Relaxed surfaces of IrSn4 (P3121)

Miller indices refer to the conventional cell with roughly a = 6.8 Å, c = 8.6 Å. A slab's termination, or an adsorbate's site, needn't be the most stable one. Unless it was free, the lattice is the bulk crystal's, which may come from another functional.

A (10-11) slab (9 Ir and 36 Sn atoms), relaxed in r2SCAN with the first 15 atoms held:
45
Lattice="6.8488 0 0 3.4244 10.461 0 0 0 27.7692" pbc="T T F"
Sn 2.59 0.442 12.046
Sn 6.014 6.032 12.064
Sn 4.001 8.467 12.055
Sn 7.732 8.467 12.055
Sn 6.56 0.656 13.272
Sn 4.351 2.899 13.543
Sn 8.12 3.986 13.499
Sn 3.332 6.085 13.98
Ir 9.206 8.602 14.392
Ir 2.134 1.555 14.498
Ir 5.782 4.97 14.604
Sn 6.757 7.487 15.015
Sn 4.351 0.212 15.453
Sn 4.695 9.586 15.497
Sn 6.56 2.455 15.723
Sn 3.428 1.192 6.885
Sn 6.041 4.254 6.926
Sn 9.345 9.363 7.135
Sn 0.555 1.581 7.329
Sn 3.281 3.891 8.224
Sn 7.881 6.072 8.616
Sn 4.779 7.475 8.803
Sn 6.861 9.523 9.048
Ir 2.342 1.515 9.574
Ir 5.512 4.952 9.647
Ir 9.214 8.263 9.76
Sn 6.717 0.362 9.955
Sn 7.753 3.573 10.548
Sn 4.7 2.477 10.572
Sn 3.112 5.752 10.829
Sn 2.541 2.695 16.915
Sn 4.301 5.113 16.924
Sn 7.42 5.083 16.921
Sn 2.599 7.541 16.888
Sn 6.515 7.829 18.144
Sn 4.842 0.705 18.4
Sn 4.332 10.039 18.483
Ir 5.818 5.311 19.165
Ir 2.447 1.625 19.31
Sn 6.894 2.816 19.269
Ir 8.92 8.578 19.262
Sn 3.64 3.903 19.896
Sn 8.207 6.1 20.111
Sn 4.351 7.434 20.239
Sn 6.743 9.792 20.58

A (10-11) slab (9 Ir and 36 Sn atoms), relaxed in r2SCAN with the first 19 atoms held:
45
Lattice="6.8488 0 0 3.4244 10.461 0 0 0 28.9956" pbc="T T F"
Sn 2.59 0.442 12.046
Sn 6.014 6.032 12.064
Sn 4.001 8.467 12.055
Sn 7.732 8.467 12.055
Sn 6.56 0.656 13.272
Sn 4.351 2.899 13.543
Sn 8.12 3.986 13.499
Sn 3.332 6.085 13.98
Ir 9.206 8.602 14.392
Ir 2.134 1.555 14.498
Ir 5.782 4.97 14.604
Sn 6.757 7.487 15.015
Sn 4.351 0.212 15.453
Sn 4.695 9.586 15.497
Sn 6.56 2.455 15.723
Sn 2.59 2.669 16.95
Sn 4.307 5.105 16.941
Sn 7.425 5.105 16.941
Sn 2.59 7.54 16.931
Sn 7.364 3.243 7.72
Sn 3.494 3.73 8.297
Sn 7.826 6.235 8.737
Sn 4.824 7.523 8.863
Sn 7.058 9.717 9.057
Ir 2.403 1.548 9.617
Ir 5.614 4.93 9.636
Sn 6.863 0.331 9.741
Ir 9.257 8.279 9.79
Sn 4.831 2.396 10.62
Sn 7.867 3.589 10.66
Sn 3.182 5.729 10.781
Sn 6.595 7.846 18.16
Sn 4.373 10.025 18.413
Sn 4.711 0.629 18.451
Sn 6.726 2.742 19.156
Ir 5.827 5.311 19.156
Ir 8.988 8.597 19.398
Ir 2.376 1.601 19.456
Sn 3.525 4.07 19.905
Sn 8.161 6.064 20.229
Sn 4.407 7.344 20.217
Sn 6.531 9.663 20.815
Sn 9.505 10.179 21.501
Sn 1.022 2.002 21.9
Sn 4.017 1.952 21.887

A (01-12) slab (9 Ir and 36 Sn atoms), relaxed in r2SCAN:
45
Lattice="6.8488 0 0 0 14.6619 0 0 0 24.0262" pbc="T T F"
Sn 0.663 4.821 7.156
Sn 3.169 6.726 7.344
Sn 3.486 10.333 7.301
Sn 0.998 1.641 7.574
Sn 5.761 8.287 7.897
Sn 0.501 12.984 8.194
Ir 5.48 5.763 8.644
Sn 4.311 12.907 8.617
Ir 5.741 0.543 8.709
Ir 5.927 10.709 8.847
Sn 3.093 4.427 9.269
Sn 1.489 9.559 9.447
Sn 3.311 1.314 9.504
Sn 6.015 3.18 9.534
Sn 1.032 6.601 9.815
Sn 4.404 9.537 10.706
Sn 0.027 0.111 10.993
Sn 2.624 12.968 10.993
Sn 4.707 6.54 11.061
Sn 6.708 11.741 11.188
Ir 2.396 5.369 11.903
Sn 0.838 3.111 12.013
Sn 3.989 3.111 12.013
Ir 2.176 10.442 12.013
Ir 2.396 0.852 12.123
Sn 6.708 9.142 12.838
Sn 0.027 6.11 13.033
Sn 2.624 7.915 13.033
Sn 4.707 14.343 12.965
Sn 4.404 11.346 13.321
Sn 1.032 14.282 14.211
Sn 6.015 3.041 14.492
Sn 3.311 4.907 14.522
Sn 1.489 11.324 14.579
Sn 3.093 1.794 14.757
Ir 5.927 10.174 15.179
Ir 5.741 5.678 15.317
Ir 5.48 0.458 15.383
Sn 4.311 7.976 15.41
Sn 0.501 7.899 15.832
Sn 5.761 12.596 16.13
Sn 0.998 4.58 16.452
Sn 3.486 10.55 16.725
Sn 3.169 14.157 16.682
Sn 0.663 1.4 16.87

A (11-20) slab (9 Ir and 36 Sn atoms), relaxed in r2SCAN with the first 19 atoms held:
45
Lattice="8.6171 0 0 0 11.8624 0 0 0 24.287" pbc="T T F"
Sn 2.872 0 10.278
Sn 7.746 4.383 10.628
Sn 2.872 5.931 10.584
Sn 6.616 7.48 10.628
Sn 5.745 2.201 10.972
Sn 0 9.661 10.972
Ir 7.181 0 11.836
Ir 1.436 4.083 12.059
Ir 4.309 7.78 12.059
Sn 0.871 1.389 12.291
Sn 4.874 10.474 12.291
Sn 5.745 5.432 12.838
Sn 0 6.431 12.838
Sn 3.743 2.994 13.034
Sn 2.001 8.868 13.034
Sn 2.872 5.931 13.703
Sn 2.872 0 14.009
Sn 6.616 1.548 14.053
Sn 7.746 10.314 14.053
Sn 6.605 1.485 7.211
Sn 7.756 10.377 7.211
Sn 2.872 0 7.259
Sn 8.532 3.92 7.543
Sn 5.83 7.942 7.543
Ir 7.181 5.931 8.547
Ir 4.365 1.692 8.697
Sn 4.985 4.4 8.691
Sn 0.76 7.462 8.691
Ir 1.38 10.17 8.697
Sn 8.579 0.624 9.423
Sn 5.783 11.239 9.423
Sn 2.09 3.015 9.529
Sn 3.655 8.847 9.529
Sn 0.033 3.727 14.452
Sn 5.712 8.135 14.452
Ir 7.181 5.931 15.013
Ir 4.317 1.845 15.392
Ir 1.428 10.017 15.392
Sn 5.523 4.123 15.914
Sn 0.222 7.739 15.914
Sn 2.084 2.852 16.347
Sn 3.661 9.01 16.347
Sn 0.002 0.253 16.421
Sn 5.742 11.609 16.421
Sn 2.872 0 17.324

A (10-10) slab (6 Ir and 24 Sn atoms), relaxed in r2SCAN with the first 11 atoms held:
30
Lattice="6.8488 0 0 0 8.6171 0 0 0 26.0227" pbc="T T F"
Sn 3.136 0 11.043
Ir 5.559 1.436 11.543
Sn 0.883 5.745 11.543
Sn 4.001 5.745 11.543
Sn 3.136 2.872 12.042
Sn 6.014 3.743 12.932
Sn 0.927 0.871 13.091
Ir 2.357 7.181 13.391
Sn 4.695 0 13.744
Sn 3.332 4.874 14.48
Sn 6.757 6.616 14.537
Sn 4.309 0.526 7.323
Ir 5.963 7.17 7.836
Sn 1.416 8.496 7.974
Sn 3.6 6.138 8.339
Sn 0.246 4.892 8.378
Sn 4.659 2.82 9.189
Ir 2.437 4.31 9.84
Sn 0.799 2.133 9.86
Sn 6.026 7.738 10.327
Sn 1.2 2.993 15.23
Ir 5.732 4.305 15.576
Sn 4.435 1.944 16.025
Sn 2.581 7.742 16.08
Sn 6.577 0.031 17.045
Ir 2.002 1.487 17.167
Sn 4.136 5.572 17.459
Sn 0.339 5.769 17.535
Sn 6.68 2.899 18.129
Sn 3.426 2.941 18.801

A (10-11) slab (18 Ir and 72 Sn atoms), relaxed in r2SCAN:
90
Lattice="6.8488 0 0 0 20.9221 0 0 0 28.9956" pbc="T T F"
Sn 0.952 1.01 7.125
Sn 3.874 1.173 7.104
Sn 5.893 19.43 7.119
Sn 6.039 3.295 7.567
Sn 3.063 3.991 8.182
Sn 6.703 14.281 8.387
Sn 4.376 16.464 8.677
Sn 0.932 6.316 8.764
Sn 4.783 7.581 8.834
Sn 1.318 17.905 8.779
Sn 0.199 9.733 9.07
Sn 3.401 19.918 9.185
Ir 2.327 1.503 9.529
Ir 5.554 4.983 9.574
Sn 3.445 10.826 9.733
Ir 5.851 11.992 9.683
Ir 2.038 15.476 9.729
Ir 2.391 8.31 9.796
Ir 5.758 18.751 9.832
Sn 6.679 0.4 9.927
Sn 4.65 2.514 10.525
Sn 4.283 13.998 10.524
Sn 0.95 3.586 10.581
Sn 1.369 12.92 10.604
Sn 3.166 5.771 10.791
Sn 6.485 16.249 10.833
Sn 2.525 0.442 12.042
Sn 0.874 8.488 12.046
Sn 4.003 8.525 12.044
Sn 6.02 6.05 12.059
Sn 5.958 10.886 12.073
Sn 2.583 16.509 12.122
Sn 0.56 18.946 12.062
Sn 4.281 18.952 12.135
Sn 3.107 11.148 13.212
Sn 6.536 0.663 13.252
Sn 4.355 2.88 13.503
Sn 1.261 3.974 13.512
Sn 0.919 13.362 13.534
Sn 4.654 14.423 13.473
Sn 3.318 6.081 13.89
Sn 6.736 16.539 13.937
Ir 2.348 8.604 14.349
Ir 5.771 19.078 14.438
Ir 2.135 1.555 14.498
Ir 5.548 12.016 14.498
Ir 5.771 4.955 14.557
Ir 2.348 15.429 14.646
Sn 6.736 7.494 15.059
Sn 3.318 17.952 15.106
Sn 4.355 0.231 15.493
Sn 4.654 9.61 15.522
Sn 0.919 10.671 15.461
Sn 1.261 20.059 15.484
Sn 6.536 2.448 15.744
Sn 3.107 12.885 15.783
Sn 0.56 5.087 16.933
Sn 4.281 5.081 16.861
Sn 2.583 7.524 16.874
Sn 5.958 13.147 16.922
Sn 0.874 15.545 16.95
Sn 6.02 17.983 16.936
Sn 2.525 2.669 16.954
Sn 4.003 15.508 16.952
Sn 6.485 7.784 18.162
Sn 3.166 18.262 18.205
Sn 1.369 11.113 18.391
Sn 0.95 20.447 18.415
Sn 4.65 0.597 18.471
Sn 4.283 10.035 18.472
Sn 6.679 2.711 19.068
Ir 5.758 5.282 19.164
Ir 2.391 15.723 19.2
Ir 2.038 8.557 19.266
Ir 5.851 12.041 19.313
Sn 3.445 13.207 19.263
Ir 5.554 19.05 19.421
Ir 2.327 1.608 19.467
Sn 3.401 4.115 19.811
Sn 0.199 14.3 19.926
Sn 1.318 6.128 20.216
Sn 4.783 16.452 20.162
Sn 0.932 17.717 20.232
Sn 4.376 7.569 20.319
Sn 6.703 9.752 20.608
Sn 3.063 20.042 20.813
Sn 6.039 20.738 21.428
Sn 3.874 1.938 21.891
Sn 0.952 2.101 21.87
Sn 5.893 4.603 21.877
